Relaxed structures from a DFT study of Cl on O's site in amorphous In-Ga-Zn oxide (In:Ga:Zn = 1:3:6)

They can include metastable forms and reference structures, such as a clean host or a free molecule. Learned potentials proposed many of the starting structures, and made any amorphous part.

A periodic cell (ClGa21In7O83Zn42, charge +1), relaxed in r2SCAN:
154
Lattice="12.3828 0 0 0 12.3828 0 0 0 12.3828" pbc="T T T"
Zn 0.312 3.844 0.163
O 10.726 3.844 0.283
O 0.336 1.963 0.358
O 3.767 2.885 0.544
O 3.006 5.469 0.644
O 0.767 7.541 0.561
O 11.754 9.899 0.715
Ga 7.739 10.125 0.749
Ga 5.118 1.679 0.768
Ga 1.156 9.357 0.764
O 6.914 2.154 0.896
O 9.806 6.712 0.888
Zn 10.511 8.453 0.908
Zn 11.293 11.765 0.937
O 2.492 0.013 1.146
Ga 5.445 8.756 1.227
O 9.995 0.761 1.284
Zn 8.078 0.586 1.361
Zn 7.497 3.914 1.367
Zn 4.671 6.058 1.356
Ga 1.237 1.221 1.725
O 7.225 8.389 1.763
Zn 2.448 4.152 2
O 0.364 4.889 1.972
Zn 8.221 6.524 2.017
Zn 10.845 4.241 2.17
O 6.266 5.253 2.166
Ga 0.419 6.708 2.162
O 7.819 11.221 2.218
O 1.937 9.705 2.324
O 4.817 10.186 2.426
O 12.364 0.077 2.504
O 4.828 1.172 2.541
Zn 3.792 11.803 2.5
O 8.933 4.44 2.593
O 4.702 7.59 2.576
O 1.865 2.516 2.952
O 11.398 7.709 2.996
Zn 10.651 0.898 3.201
Zn 3.281 8.714 3.317
Zn 6.415 10.762 3.431
Zn 1.135 11.164 3.365
Zn 6.501 1.575 3.53
O 1.669 7.136 3.458
O 8.433 1.565 3.58
O 3.615 4.594 3.565
Zn 3.732 2.331 3.746
O 11.006 2.874 3.655
Zn 6.44 7.783 3.709
Ga 5.467 4.82 3.764
O 8.321 7.024 3.942
Ga 9.153 3.212 3.985
O 2.682 12.048 4.118
Ga 10.1 7.413 4.277
Zn 0.479 8.409 4.338
Zn 0.47 2.976 4.375
O 5.702 3.14 4.426
Zn 2.282 5.675 4.506
O 6.447 12.323 4.636
O 10.186 12.104 4.681
O 0.245 10.222 4.751
O 6.521 9.353 4.853
O 5.996 6.094 5.017
Zn 8.334 12.318 5.042
O 3.208 9.095 5.218
O 10.301 5.936 5.342
O 9.97 8.982 5.316
Ga 10.966 10.627 5.315
O 8.432 3.793 5.504
Ga 2.231 0.597 5.591
O 0.61 1.447 5.565
O 1.1 4.461 5.588
O 3.77 1.673 5.658
In 8.075 5.826 5.809
Zn 4.874 9.77 5.766
Zn 8.105 9.33 6.019
Zn 5.308 0.412 6.092
O 2.888 6.341 6.25
O 0.206 7.693 6.204
Zn 5.058 3.088 6.28
Zn 4.789 6.219 6.475
In 11.88 5.59 6.658
O 8.397 11.185 6.732
In 2.136 8.258 6.8
O 7.869 7.63 7.044
Zn 8.022 2.917 7.148
Zn 10.999 8.526 7.141
O 5.209 11.141 7.102
O 6.327 1.847 7.154
Zn 12.234 2.07 7.178
Ga 2.361 4.681 7.189
O 11.244 10.488 7.176
O 4.322 4.475 7.38
O 2.216 12.321 7.36
O 7.517 4.881 7.739
O 11.359 3.695 7.816
Cl 4.742 8.189 7.764
Zn 0.609 11.15 7.769
Zn 9.975 12.055 7.85
O 9.273 1.665 7.977
O 10.641 6.801 8.018
Zn 6.984 11.037 8.046
O 1.782 3.022 8.104
O 1.105 5.677 8.177
O 1.972 9.742 8.287
O 11.958 0.45 8.353
Zn 3.756 11.3 8.36
Ga 2.518 1.426 8.551
Zn 9.051 5.794 8.621
Ga 7.152 7.778 8.731
O 4.209 0.952 8.838
Zn 5.781 4.655 8.928
Ga 5.908 1.519 8.95
Ga 10.117 2.759 9.176
O 7.267 9.52 9.243
In 0.383 4.213 9.471
O 6.051 6.591 9.639
Zn 11.606 7.251 9.633
O 9.447 11.389 9.597
O 6.72 12.34 9.591
O 6.343 3.018 9.829
O 11.234 9.055 9.845
O 9.413 4.345 9.859
O 1.796 0.788 10.148
O 8.581 7.233 10.096
Zn 2.695 9.29 10.084
Ga 12.337 0.824 10.151
O 11.666 2.541 10.236
In 9.166 9.402 10.204
O 4.1 10.768 10.24
O 4.326 4.903 10.402
Ga 8.445 0.179 10.521
O 2.819 7.453 10.553
Ga 4.465 6.723 10.665
O 9.131 1.843 10.83
O 11.919 5.83 10.776
Zn 7.845 3.35 10.915
Zn 12.022 10.287 11.01
O 1.608 4.314 11.177
Ga 5.826 11.371 11.151
Zn 7.141 6.626 11.426
O 11.632 12.103 11.375
O 1.634 10.168 11.523
In 2.856 12.035 11.544
In 9.951 5.453 11.634
Zn 1.542 6.363 11.604
Ga 3.379 4.121 11.697
O 4.828 0.356 11.915
O 7.601 11.855 11.982
O 7.843 4.935 12.067
O 5.396 7.185 12.234
O 6.052 9.862 12.225
Zn 10.66 1.933 12.266
O 9.19 9.477 12.256

A periodic cell (ClGa21In7O83Zn42, charge +1), relaxed in HSE06:
154
Lattice="12.3828 0 0 0 12.3828 0 0 0 12.3828" pbc="T T T"
Zn 0.314 3.832 0.152
O 10.732 3.833 0.287
O 0.338 1.955 0.361
O 3.773 2.898 0.548
O 3.019 5.472 0.634
O 0.769 7.54 0.567
O 11.75 9.897 0.724
Ga 7.729 10.118 0.748
Ga 5.093 1.667 0.795
Ga 1.149 9.353 0.765
O 9.775 6.724 0.85
Zn 10.489 8.46 0.886
Zn 11.309 11.778 0.942
O 6.88 2.131 1.01
O 2.483 0.015 1.139
Ga 5.448 8.767 1.232
Zn 8.085 0.567 1.342
O 9.995 0.765 1.289
Zn 4.685 6.073 1.346
Zn 7.496 3.91 1.352
Ga 1.238 1.223 1.729
O 7.222 8.395 1.764
Zn 2.468 4.154 2.002
O 0.377 4.885 1.956
Zn 8.233 6.502 2.028
Zn 10.864 4.21 2.174
O 6.269 5.25 2.167
Ga 0.424 6.697 2.158
O 7.822 11.212 2.207
O 1.94 9.712 2.312
O 4.817 10.189 2.42
O 12.366 0.085 2.506
Zn 3.766 11.791 2.511
O 4.797 1.151 2.553
O 8.944 4.429 2.582
O 4.702 7.599 2.564
O 1.867 2.515 2.952
O 11.388 7.662 2.999
Zn 10.64 0.9 3.209
Zn 3.276 8.715 3.312
Zn 6.417 10.763 3.421
Zn 1.121 11.158 3.37
Zn 6.506 1.581 3.504
O 1.666 7.131 3.452
O 8.448 1.572 3.619
O 3.616 4.612 3.563
O 11.009 2.88 3.671
Zn 6.444 7.785 3.702
Zn 3.731 2.32 3.752
Ga 5.466 4.818 3.759
O 8.324 7.011 3.945
Ga 9.156 3.222 3.99
O 2.662 12.036 4.136
Ga 10.097 7.396 4.287
Zn 0.457 8.385 4.331
Zn 0.48 2.972 4.385
O 5.687 3.137 4.411
Zn 2.286 5.685 4.518
O 6.453 12.328 4.616
O 0.223 10.196 4.73
O 10.188 12.088 4.677
O 6.52 9.352 4.845
O 5.994 6.085 5.014
Zn 8.339 12.335 5.045
O 3.217 9.083 5.219
O 9.971 8.97 5.312
Ga 10.96 10.616 5.311
O 10.298 5.941 5.374
O 8.421 3.813 5.493
Ga 2.235 0.594 5.604
O 0.627 1.457 5.583
O 1.102 4.469 5.6
O 3.773 1.661 5.658
In 8.066 5.831 5.814
Zn 4.883 9.761 5.779
Zn 8.104 9.328 6.008
Zn 5.326 0.411 6.075
O 0.218 7.681 6.199
Zn 5.052 3.079 6.271
O 2.881 6.35 6.265
Zn 4.781 6.226 6.467
In 11.886 5.591 6.669
O 8.396 11.185 6.725
In 2.137 8.265 6.785
O 7.863 7.627 7.039
Zn 8.027 2.928 7.14
Zn 11.008 8.517 7.116
O 5.215 11.149 7.099
O 6.329 1.852 7.151
Zn 12.25 2.069 7.199
Ga 2.356 4.683 7.193
O 11.25 10.485 7.167
O 4.314 4.475 7.364
O 2.222 12.324 7.375
O 7.53 4.891 7.738
O 11.375 3.702 7.824
Cl 4.744 8.196 7.763
Zn 0.613 11.146 7.772
Zn 9.977 12.048 7.851
O 9.289 1.685 7.97
O 10.656 6.805 8.02
O 1.786 3.022 8.118
Zn 6.991 11.044 8.051
O 1.103 5.667 8.181
O 1.949 9.714 8.28
O 11.967 0.446 8.368
Zn 3.784 11.335 8.371
Ga 2.512 1.426 8.565
Zn 9.06 5.803 8.624
Ga 7.151 7.779 8.725
O 4.207 0.974 8.843
Ga 5.906 1.526 8.941
Zn 5.766 4.661 8.918
Ga 10.139 2.765 9.166
O 7.271 9.517 9.232
In 0.387 4.222 9.477
O 6.043 6.595 9.624
Zn 11.587 7.254 9.645
O 9.422 11.392 9.59
O 6.71 12.352 9.594
O 6.343 3.025 9.811
O 9.437 4.35 9.857
O 11.207 9.053 9.881
O 8.568 7.241 10.072
Zn 2.686 9.296 10.075
O 1.799 0.779 10.16
Ga 12.344 0.827 10.161
O 11.679 2.544 10.229
In 9.152 9.409 10.199
O 4.09 10.783 10.248
O 4.33 4.909 10.411
Ga 8.436 0.187 10.514
O 2.837 7.463 10.56
Ga 4.474 6.725 10.669
O 9.128 1.844 10.822
Zn 7.867 3.375 10.848
O 11.912 5.825 10.778
Zn 12.011 10.288 11.034
O 1.613 4.319 11.176
Ga 5.819 11.389 11.165
Zn 7.151 6.616 11.408
O 11.619 12.111 11.372
O 1.628 10.166 11.528
In 9.965 5.429 11.646
Zn 1.571 6.369 11.617
In 2.852 12.029 11.552
Ga 3.381 4.124 11.697
O 4.814 0.363 11.924
O 7.592 11.865 11.972
O 7.853 4.92 12.05
O 5.415 7.19 12.224
O 9.172 9.487 12.24
O 6.045 9.874 12.228
Zn 10.658 1.923 12.263

A periodic cell (ClGa21In7O83Zn42, charge -1), relaxed in r2SCAN:
154
Lattice="12.3828 0 0 0 12.3828 0 0 0 12.3828" pbc="T T T"
Zn 0.295 3.831 0.137
O 10.716 3.908 0.225
O 0.291 1.941 0.355
O 3.779 2.977 0.593
O 0.697 7.571 0.572
O 2.969 5.51 0.664
O 11.665 9.933 0.73
Ga 7.733 10.122 0.718
Zn 10.437 8.463 0.793
Ga 1.075 9.381 0.768
Ga 5.066 1.72 0.869
O 9.851 6.696 0.946
Zn 11.265 11.82 0.92
O 2.457 0.022 1.198
O 6.855 2.128 1.207
Ga 5.442 8.753 1.213
O 9.98 0.824 1.28
Zn 7.522 3.932 1.303
Zn 4.668 6.08 1.327
Zn 8.082 0.56 1.389
Ga 1.198 1.243 1.746
O 7.223 8.407 1.749
O 0.369 4.891 1.947
Zn 2.442 4.166 2.012
Zn 8.206 6.563 1.978
Zn 10.836 4.298 2.13
O 6.253 5.239 2.11
Ga 0.447 6.708 2.172
O 7.854 11.178 2.213
O 1.91 9.704 2.318
O 4.817 10.185 2.434
O 12.343 0.071 2.504
Zn 3.78 11.794 2.55
O 4.732 1.164 2.605
O 8.94 4.4 2.58
O 4.702 7.6 2.573
O 1.846 2.52 2.961
O 11.465 7.7 3.026
Zn 10.644 0.922 3.204
Zn 3.288 8.736 3.345
Zn 6.532 1.597 3.449
O 1.735 7.131 3.444
Zn 6.446 10.707 3.436
Zn 1.117 11.168 3.372
O 8.494 1.542 3.634
O 11.058 2.893 3.641
O 3.626 4.557 3.568
Ga 5.486 4.787 3.724
Zn 6.432 7.734 3.741
Zn 3.705 2.349 3.804
O 8.361 7.013 3.895
Ga 9.203 3.205 3.983
O 2.678 11.978 4.173
Ga 10.14 7.372 4.258
Zn 0.512 8.408 4.323
Zn 0.503 2.985 4.414
O 5.724 3.113 4.414
O 6.467 12.325 4.549
Zn 2.408 5.737 4.552
O 10.212 12.072 4.634
O 0.293 10.218 4.796
O 6.032 6.056 4.932
O 6.555 9.319 4.884
Zn 8.355 12.324 5.014
O 10.359 5.86 5.271
O 10.021 8.96 5.256
O 3.259 9.053 5.284
Ga 10.984 10.606 5.29
O 8.464 3.762 5.499
O 0.674 1.422 5.585
O 1.194 4.48 5.585
Ga 2.272 0.52 5.661
O 3.79 1.631 5.687
In 8.102 5.785 5.754
Zn 4.917 9.717 5.848
Zn 5.379 0.408 6.03
Zn 8.192 9.284 6.022
O 0.218 7.64 6.134
Zn 5.094 3.084 6.269
O 3.045 6.383 6.295
In 11.918 5.58 6.632
Zn 4.983 6.404 6.599
O 8.389 11.187 6.669
In 2.1 8.225 6.857
O 8.191 7.522 7.014
O 6.358 1.824 7.146
Zn 11.04 8.515 7.133
O 5.279 11.175 7.085
Zn 12.302 2.05 7.194
Zn 8.028 2.941 7.167
Ga 2.453 4.692 7.177
O 11.158 10.493 7.153
O 4.345 4.426 7.372
O 2.25 12.225 7.443
O 7.526 4.854 7.729
O 11.419 3.685 7.771
Zn 0.526 11.111 7.839
Zn 9.931 12.027 7.838
O 9.301 1.659 7.949
O 10.737 6.785 8.013
Ga 6.547 7.688 8.019
O 1.781 2.993 8.1
O 1.183 5.674 8.15
Zn 7.058 11 8.073
O 11.951 0.436 8.373
Cl 4.137 8.767 8.382
O 1.347 9.459 8.411
Zn 3.967 11.418 8.471
Ga 2.493 1.399 8.582
Zn 8.971 5.978 8.604
O 4.21 1.025 8.876
Ga 5.927 1.55 8.943
Zn 5.759 4.724 8.893
O 7.194 9.241 8.903
Ga 10.163 2.809 9.082
In 0.426 4.239 9.454
O 9.217 11.267 9.505
O 6.049 6.676 9.612
Zn 11.681 7.308 9.61
O 6.665 12.332 9.612
O 6.316 3.062 9.819
O 9.448 4.371 9.762
O 11.079 9.043 9.872
In 8.97 9.187 10.053
Zn 2.443 9.306 10.058
O 1.759 0.814 10.193
Ga 12.303 0.847 10.174
O 11.663 2.574 10.21
O 8.826 7.041 10.347
O 4.309 4.983 10.403
O 4.038 10.887 10.352
Ga 8.436 0.149 10.523
Ga 4.451 6.823 10.636
Zn 7.912 3.436 10.742
O 2.779 7.516 10.728
O 9.101 1.83 10.797
O 11.999 5.864 10.751
Zn 11.839 10.301 11
O 1.621 4.26 11.182
Ga 5.767 11.466 11.226
Zn 7.131 6.616 11.307
O 11.467 12.134 11.327
O 1.5 10.234 11.532
In 9.949 5.552 11.558
Zn 1.502 6.369 11.633
In 2.801 12.066 11.603
Ga 3.391 4.187 11.708
O 4.787 0.451 11.982
O 7.837 4.908 12.022
O 7.57 11.923 12.017
O 9.114 9.477 12.123
Zn 10.576 1.998 12.232
O 5.409 7.215 12.224
O 6.03 9.909 12.223

A periodic cell (ClGa21In7O83Zn42, charge -1), relaxed in HSE06:
154
Lattice="12.3828 0 0 0 12.3828 0 0 0 12.3828" pbc="T T T"
Zn 0.284 3.826 0.123
O 10.708 3.904 0.222
O 0.289 1.94 0.358
O 3.787 2.983 0.589
O 0.703 7.57 0.583
O 2.975 5.507 0.657
O 11.666 9.931 0.73
Ga 7.72 10.124 0.716
Zn 10.421 8.472 0.77
Ga 1.073 9.377 0.772
Ga 5.058 1.719 0.875
O 9.846 6.703 0.922
Zn 11.283 11.833 0.915
O 2.449 0.025 1.185
O 6.845 2.122 1.224
Ga 5.445 8.758 1.218
O 9.977 0.822 1.276
Zn 7.51 3.933 1.303
Zn 4.672 6.096 1.318
Zn 8.083 0.554 1.368
Ga 1.201 1.246 1.744
O 7.221 8.407 1.752
O 0.375 4.89 1.933
Zn 2.45 4.171 2.014
Zn 8.232 6.559 1.99
Zn 10.843 4.274 2.125
O 6.239 5.23 2.11
Ga 0.449 6.701 2.174
O 7.844 11.179 2.201
O 1.908 9.709 2.314
O 4.811 10.189 2.433
O 12.344 0.081 2.5
O 4.725 1.158 2.602
O 8.942 4.401 2.572
O 4.699 7.61 2.564
Zn 3.763 11.795 2.551
O 1.846 2.519 2.958
O 11.46 7.66 3.041
Zn 10.632 0.926 3.2
Zn 3.29 8.749 3.347
O 1.732 7.128 3.443
Zn 6.44 10.712 3.43
Zn 1.104 11.167 3.374
Zn 6.532 1.602 3.452
O 8.499 1.555 3.648
O 11.052 2.899 3.646
O 3.62 4.569 3.571
Ga 5.477 4.787 3.721
Zn 6.437 7.733 3.733
Zn 3.708 2.345 3.801
O 8.371 7.004 3.904
Ga 9.199 3.219 3.982
O 2.659 11.982 4.176
Ga 10.144 7.353 4.279
Zn 0.498 8.391 4.324
Zn 0.506 2.982 4.415
O 5.705 3.115 4.406
O 6.472 12.329 4.545
Zn 2.401 5.743 4.565
O 10.207 12.052 4.614
O 0.275 10.203 4.778
O 6.032 6.052 4.921
O 6.562 9.318 4.873
Zn 8.359 12.327 5.014
O 10.362 5.859 5.304
O 10.03 8.95 5.26
O 3.271 9.049 5.295
Ga 10.977 10.6 5.285
O 8.449 3.78 5.486
O 0.683 1.436 5.596
O 1.19 4.484 5.597
Ga 2.272 0.528 5.663
O 3.794 1.619 5.68
In 8.088 5.79 5.763
Zn 4.942 9.683 5.88
Zn 5.392 0.4 6.033
Zn 8.195 9.276 6.012
O 0.238 7.634 6.141
Zn 5.082 3.074 6.268
O 3.033 6.389 6.307
In 11.926 5.585 6.647
Zn 4.972 6.428 6.578
O 8.395 11.182 6.666
In 2.111 8.235 6.855
O 8.196 7.517 7.012
O 6.358 1.829 7.145
Zn 11.059 8.514 7.118
O 11.166 10.501 7.143
O 5.292 11.17 7.092
Zn 12.32 2.056 7.214
Zn 8.032 2.949 7.159
Ga 2.449 4.694 7.182
O 4.332 4.426 7.363
O 2.253 12.233 7.442
O 7.533 4.863 7.726
O 11.431 3.696 7.784
Zn 0.533 11.116 7.828
Zn 9.934 12.024 7.843
O 9.314 1.676 7.946
O 10.749 6.793 8.013
Ga 6.551 7.69 8.015
O 1.783 2.986 8.113
Zn 7.073 10.995 8.083
O 1.181 5.659 8.156
O 11.963 0.44 8.385
Cl 4.128 8.784 8.402
O 1.347 9.457 8.396
Zn 3.981 11.427 8.475
Ga 2.492 1.393 8.59
Zn 8.979 5.982 8.604
O 4.21 1.034 8.868
Ga 5.926 1.553 8.937
Zn 5.748 4.727 8.884
O 7.213 9.232 8.904
Ga 10.176 2.815 9.08
In 0.429 4.243 9.46
O 9.2 11.267 9.502
O 6.043 6.675 9.607
Zn 11.649 7.3 9.628
O 6.659 12.341 9.613
O 6.322 3.064 9.799
O 9.454 4.369 9.763
O 11.068 9.041 9.898
In 8.97 9.187 10.057
Zn 2.427 9.29 10.055
O 1.767 0.804 10.2
Ga 12.314 0.853 10.18
O 11.671 2.575 10.207
O 8.836 7.039 10.35
O 4.316 4.982 10.416
O 4.045 10.903 10.359
Ga 8.425 0.15 10.516
Ga 4.453 6.82 10.637
Zn 7.916 3.435 10.724
O 2.781 7.504 10.721
O 9.1 1.823 10.791
O 11.992 5.855 10.759
Zn 11.845 10.3 11.016
O 1.622 4.259 11.18
Ga 5.761 11.474 11.233
Zn 7.13 6.603 11.293
O 11.476 12.137 11.323
O 1.507 10.226 11.539
In 9.942 5.54 11.56
Zn 1.511 6.367 11.645
In 2.805 12.059 11.604
Ga 3.388 4.187 11.707
O 4.781 0.454 11.989
O 7.838 4.899 12.016
O 7.56 11.925 12.005
O 9.094 9.484 12.117
Zn 10.571 1.994 12.226
O 5.412 7.225 12.217
O 6.021 9.92 12.233
